Relaxed surfaces of InBH4 (P42/nmc)

Miller indices refer to the conventional cell with roughly a = 4.7 Å, c = 6.5 Å. A slab's termination, or an adsorbate's site, needn't be the most stable one. Unless it was free, the lattice is the bulk crystal's, which may come from another functional.

A (111) slab (8 B, 32 H and 8 In atoms), relaxed in r2SCAN with the first 20 atoms held:
48
Lattice="6.7604 0 0 3.3802 7.5287 0 0 0 26.8183" pbc="T T F"
B 3.38 2.976 11.144
In 6.76 2.976 11.144
H 4.09 2.021 11.458
H 7.47 5.664 11.701
H 2.671 3.293 12.097
H 6.051 6.936 12.34
In 3.38 5.981 12.654
B 6.76 5.981 12.654
H 6.051 5.027 12.968
H 6.051 1.141 13.211
H 7.47 6.299 13.608
H 7.47 2.413 13.85
In 3.38 1.458 14.164
B 6.76 1.458 14.164
H 0.709 0.504 14.479
H 4.09 4.146 14.721
H 6.051 1.776 15.118
H 2.671 5.418 15.36
B 3.38 4.464 15.674
In 6.76 4.464 15.674
H 6.378 5.181 7.64
H 6.255 3.324 8.414
In 3.592 4.454 8.447
B 6.534 4.494 8.632
H 9.816 7.343 8.638
H 7.694 4.571 9.036
H 5.802 4.912 9.545
In 6.984 7.157 9.645
B 3.193 7.003 9.798
H 9.3 5.973 10.027
H 4.369 6.778 10.063
H 2.679 2.663 10.189
H 6.153 0.342 10.56
H 4.099 3.938 10.857
H 2.662 3.501 15.961
H 7.368 7.097 16.259
H 4.082 4.776 16.63
H 2.391 0.661 16.755
H 4.22 1.467 16.792
B 3.567 0.436 17.02
In 6.537 0.283 17.174
H 7.719 2.528 17.273
H 5.826 2.868 17.782
H 3.704 0.097 18.181
B 6.987 2.946 18.186
In 3.168 2.986 18.371
H 7.265 4.115 18.404
H 7.143 2.258 19.179

A (210) slab (10 B, 40 H and 10 In atoms), relaxed in r2SCAN with the first 24 atoms held:
60
Lattice="6.7273 0 0 0 10.6891 0 0 0 25.755" pbc="T T F"
H 6.015 1.966 10.825
H 2.652 9 11.103
B 0 1.069 11.274
In 3.364 1.069 11.274
H 2.652 3.827 11.446
H 6.015 0.171 11.723
H 4.075 5.173 11.894
H 0.712 1.518 12.172
In 0 4.276 12.343
B 3.364 4.276 12.343
H 0.712 7.034 12.515
H 4.075 3.378 12.792
H 6.015 8.38 12.963
H 2.652 4.724 13.24
B 0 7.482 13.412
In 3.364 7.482 13.412
H 2.652 10.24 13.583
H 6.015 6.585 13.861
H 4.075 0.897 14.032
H 0.712 7.931 14.309
In 0 0 14.481
B 3.364 0 14.481
H 0.712 2.758 14.652
H 4.075 9.792 14.93
H 2.281 3.036 7.48
H 5.604 5.023 8.095
H 2.624 1.211 8.269
In 6.663 2.191 8.298
B 2.649 2.411 8.468
H 3.788 2.747 8.775
H 0.41 4.432 9.249
B 5.999 4.888 9.244
In 3.227 5.143 9.222
H 1.917 2.687 9.43
H 3.987 9.291 9.637
H 6.018 5.962 9.833
H 5.273 4.108 9.867
H 0.709 0.612 10.385
In 6.488 8.557 10.388
H 3.993 7.565 10.672
B 3.79 8.776 10.728
H 4.531 9.272 11.577
H 5.56 2.486 14.178
B 6.301 2.982 15.027
H 6.098 4.193 15.083
H 2.655 0.456 15.37
In 3.603 3.201 15.367
H 4.072 5.796 15.922
H 4.817 7.65 15.888
H 6.104 2.467 16.118
H 1.447 9.071 16.325
In 0.136 6.615 16.533
B 4.092 6.87 16.511
H 2.953 7.326 16.506
H 6.303 9.011 16.98
B 0.715 9.347 17.287
In 3.428 9.567 17.457
H 0.74 10.547 17.486
H 4.487 6.735 17.66
H 1.082 8.722 18.275
